Relaxed surfaces of BaZnY2Au2Sb4 (I-42d)

Miller indices refer to the conventional cell with roughly a = 10.0 Å, c = 10.0 Å. A slab's termination, or an adsorbate's site, needn't be the most stable one. Unless it was free, the lattice is the bulk crystal's, which may come from another functional.

A (101) slab (16 Au, 8 Ba, 32 Sb, 16 Y and 8 Zn atoms), relaxed in r2SCAN:
80
Lattice="10.3086 0 0 0 14.2371 0 0 0 30.0204" pbc="T T F"
Sb 3.282 2.38 8.04
Sb 8.934 10.277 8.414
Ba 9.927 1.552 8.583
Au 1.322 4.169 8.568
Y 1.71 11.251 8.62
Ba 5.726 8.63 8.722
Au 9.002 7.637 8.85
Au 2.586 14.19 9.003
Sb 6.694 0.887 9.621
Zn 5.213 3.049 9.645
Sb 4.5 11.932 9.558
Sb 9.331 5.064 9.654
Sb 1.654 8.444 9.77
Sb 5.771 5.549 10.382
Y 7.563 12.15 10.614
Sb 0.648 13.066 10.723
Zn 10.274 10.414 10.768
Y 2.778 4.525 10.973
Au 3.798 7.406 11.119
Au 8.767 0.709 11.443
Y 4.077 0.337 11.516
Y 9.333 7.628 11.698
Y 7.456 3.351 11.865
Sb 5.918 9.273 12.048
Sb 0.679 2.294 12.093
Zn 10.23 4.815 12.216
Zn 4.945 11.725 12.2
Y 2.512 9.761 12.597
Sb 4.419 3.005 13.038
Sb 1.716 6.612 13.203
Sb 6.747 13.664 13.184
Sb 9.523 10.349 13.27
Ba 5.104 6.405 13.973
Au 7.643 8.408 14.111
Ba 10.245 13.643 14.093
Au 2.47 1.394 14.182
Sb 8.517 5.552 14.204
Sb 3.387 12.585 14.165
Au 6.525 3.616 14.799
Y 0.863 3.742 15.043
Y 6.017 10.806 14.977
Au 1.371 10.932 15.222
Sb 3.363 8.997 15.816
Au 7.624 13.154 15.838
Ba 5.091 0.905 15.927
Sb 8.541 1.964 15.855
Au 2.489 6.141 15.91
Ba 10.259 8.144 16.048
Sb 1.593 0.884 16.836
Sb 4.369 4.2 16.751
Sb 6.87 7.936 16.817
Sb 9.573 11.544 16.983
Y 7.666 4.787 17.423
Zn 10.1 2.824 17.82
Zn 5.076 9.733 17.804
Sb 5.833 12.254 17.927
Sb 0.763 5.276 17.973
Y 2.302 11.198 18.155
Y 4.179 6.921 18.322
Y 9.231 14.211 18.505
Au 3.613 13.84 18.578
Au 8.952 7.143 18.902
Y 7.932 10.023 19.048
Sb 5.802 1.482 19.297
Zn 5.12 4.135 19.252
Y 2.408 2.399 19.407
Sb 0.617 8.999 19.638
Sb 6.808 6.105 20.251
Sb 4.176 9.484 20.366
Zn 0.059 11.499 20.375
Sb 1.54 13.661 20.4
Sb 9.654 2.617 20.463
Au 7.74 0.359 21.018
Au 3.847 6.911 21.171
Ba 0.572 5.918 21.298
Y 6.864 3.298 21.4
Ba 4.773 12.997 21.437
Au 6.476 10.38 21.452
Sb 3.779 4.272 21.606
Sb 8.437 12.168 21.98

A (101) slab (8 Au, 4 Ba, 16 Sb, 8 Y and 4 Zn atoms), relaxed in r2SCAN with the first 15 atoms held:
40
Lattice="8.7887 0 0 2.743 8.3496 0 0 0 29.2912" pbc="T T F"
Sb 9.294 7.707 12.115
Y 1.779 4.47 12.247
Zn 7.697 5.573 12.344
Sb 3.682 1.688 13.119
Sb 5.171 5.824 13.189
Ba 0.56 0.405 14.121
Au 6.336 1.406 14.051
Sb 8.076 3.767 14.281
Au 1.941 3.122 15.01
Y 7.849 7.101 15.01
Sb 2.157 5.845 15.739
Ba 4.954 3.587 15.899
Au 4.944 6.761 15.969
Sb 7.155 0.897 16.831
Sb 2.76 1.021 16.901
Sb 4.099 1.397 8.046
Y 1.463 3.16 8.439
Au 7.066 7.111 8.379
Au 6.334 2.793 8.622
Ba 10.185 7.835 8.789
Sb 7.941 4.845 9.466
Sb 3.698 4.912 9.535
Zn 3.382 2.406 10.526
Sb 0.726 1.522 10.768
Y 6.117 7.793 10.992
Au 3.212 6.976 11.36
Y 6.176 3.091 11.59
Zn 9.363 6.717 17.636
Sb 6.868 5.857 17.828
Y 9.9 3.71 18.119
Au 6.891 3.161 18.532
Y 3.398 7.771 18.552
Y 5.007 0.385 19.206
Sb 4.068 3.465 19.454
Zn 2.238 1.744 20.234
Sb 9.879 6.252 20.151
Sb 8.422 1.791 20.361
Au 3.846 5.868 20.646
Sb 5.566 7.842 21.307
Ba 7.018 4.797 21.372

A (301) slab (16 Au, 8 Ba, 32 Sb, 16 Y and 8 Zn atoms), relaxed in r2SCAN with the first 32 atoms held:
80
Lattice="10.3086 0 0 5.1543 15.6055 0 0 0 28.4807" pbc="T T F"
Y 7.731 8.346 12.227
Ba 5.154 12.201 12.36
Sb 11.1 7.514 12.504
Sb 4.363 2.29 12.567
Sb 13.778 15.283 12.599
Y 4.006 5.557 12.765
Au 8.918 5.557 12.765
Sb 8.624 11.436 12.931
Sb 11.1 3.599 13.026
Sb 4.363 8.823 12.963
Ba 10.309 14.518 13.17
Y 7.731 2.767 13.303
Zn 10.309 1.23 13.981
Au 12.886 12.9 14.077
Sb 6.839 14.76 14.094
Au 6.545 10.191 14.387
Y 11.457 10.191 14.387
Sb 6.839 5.622 14.679
Au 2.577 7.482 14.696
Zn 5.154 3.547 14.792
Y 2.577 2.009 15.471
Ba 10.309 5.864 15.603
Sb 5.946 1.177 15.748
Sb 8.624 8.946 15.843
Sb 4.363 11.559 15.811
Au 8.918 14.825 16.008
Y 14.315 14.825 16.008
Sb 9.517 2.487 16.206
Sb 3.469 5.099 16.174
Sb 11.1 12.868 16.269
Ba 5.154 8.181 16.414
Y 7.731 12.036 16.546
Au 8.007 5.035 7.078
Zn 0.374 0.355 8.432
Y 6.864 7.196 8.42
Sb 2.676 1.598 8.523
Au 11.748 7.561 8.462
Ba 5.708 3.127 8.655
Sb 9.446 8.878 8.934
Sb 5.878 13.464 8.947
Sb 3.633 6.051 9.13
Sb 8.836 1.911 9.435
Sb 5.875 9.832 9.514
Au 14.124 11.738 9.537
Sb 9.626 15.057 9.545
Y 8.517 11.828 9.706
Y 13.226 14.589 9.683
Ba 10.249 5.039 9.75
Y 13.014 9.076 10.432
Au 2.938 3.654 10.582
Zn 5.164 7.528 10.805
Sb 6.84 5.463 10.948
Au 6.463 1.026 11.13
Sb 11.841 11.948 11.075
Y 1.258 1.052 11.272
Zn 10.217 9.836 11.413
Au 7.692 14.069 11.449
Zn 10.321 10.473 17.209
Sb 12.028 8.437 17.318
Au 7.634 6.176 17.368
Sb 6.711 14.912 17.631
Au 1.336 3.765 17.683
Y 5.954 3.797 17.745
Au 7.646 1.195 17.98
Y 12.943 11.536 18.423
Au 2.81 1.46 18.483
Zn 5.445 12.99 18.835
Y 8.454 8.666 19.039
Y 2.843 5.905 19.063
Au 3.865 8.905 19.078
Ba 10.246 14.867 19.238
Sb 9.946 5.723 19.25
Sb 13.66 14.43 19.319
Sb 6.007 10.559 19.365
Sb 9.78 11.392 19.55
Sb 5.923 6.735 19.619
Ba 10.209 1.932 19.936
Sb 3.952 3.16 20.06
Zn 7.72 4.773 20.139
Sb 6.767 2.356 20.455
